Relaxed surfaces of Ti5Si2N8 (P-3m1)

Miller indices refer to the conventional cell with roughly a = 3.0 Å, c = 19.7 Å. A slab's termination, or an adsorbate's site, needn't be the most stable one. Unless it was free, the lattice is the bulk crystal's, which may come from another functional.

A (0001) slab (8 N, 2 Si and 5 Ti atoms), relaxed in r2SCAN:
15
Lattice="2.9644 0 0 -1.4822 2.5673 0 0 0 31.2153" pbc="T T F"
N 1.482 0.856 7.348
Si 0 1.712 7.834
N 0 1.712 9.578
Ti 1.482 0.856 10.684
N 0 0 11.916
Ti 0 1.712 13.147
N 1.482 0.856 14.386
Ti 0 0 15.608
N 0 1.712 16.83
Ti 1.482 0.856 18.068
N 0 0 19.299
Ti 0 1.712 20.532
N 1.482 0.856 21.638
Si 1.482 0.856 23.381
N 0 1.712 23.867
